HfMn2Ga4 (Immm)

This crystal was modelled from HfTi2B4 (Immm; itself a constructed crystal) by replacing B by Ga, then replacing Ti by Mn.

Method
Structure relaxed by PBEsol in a DFT program. Relaxed separately: the hybrid HSE06, the machine-learned potential SevenNet-0 and r2SCAN.

Computing times, on virtual CPUs of a shared AMD EPYC server
Method | k-points | One run
PBEsol | 12×12×12 | 1.7 min on 2 CPUs
r2SCAN | 12×12×12 | 2.1 min on 2 CPUs
HSE06 | 10×10×10 | 80 s on 16 CPUs
SevenNet-0 | n/a | under 1 s on 1 CPU
One run is the wall time to compute the 7-atom cell from scratch, at fixed geometry with those k-points, plus any analysis of its bands, orbitals and charges, which differs between methods.

A machine-learned potential finds that this structure, once disturbed, distorts and gains at least 38 meV per atom. The formation energy's elemental references include antiferromagnetic fcc Mn. HSE06 tends to make a metal's bands too wide and its moments too large, so a GGA is often nearer to measurement. The density of states is a broadened average over interpolated bands, and can be 20% or more from the value at the Fermi level itself. Bulk HfMn2Ga4 was computed with parallel spins. At its relaxed geometry under PBEsol, the lower of two antiparallel starts ends about 15 meV per magnetic atom higher, and no other order was tried.

Structure
Orthorhombic, Immm (No. 71), with a = 2.952 Å, b = 4.100 Å, c = 17.337 Å
Ga 4i (0, 0, 0.4252), 4j (1/2, 0, 0.1601)
Mn 4j (0, 1/2, 0.1997)
Hf 2a (0, 0, 0)

Stability
At 0 K, SevenNet-0 finds almost no stiffness against one strain.

Properties
Method | Formation energy (eV/atom) | Spin moment per atom (μB) | Volume per atom (Å³) | Density of states at E_F (states/eV per atom)
PBEsol | −0.133 | 0.79 | 14.99 | 0.49
HSE06 | n/a | 1.13 | n/a | 0.39
SevenNet-0 | −0.145 | n/a | 15.69 | n/a
r2SCAN | n/a | 1.03 | n/a | 0.45

It has no band gap in PBEsol, and the states at the Fermi level are mainly Mn d and Hf d. It has none in HSE06 either.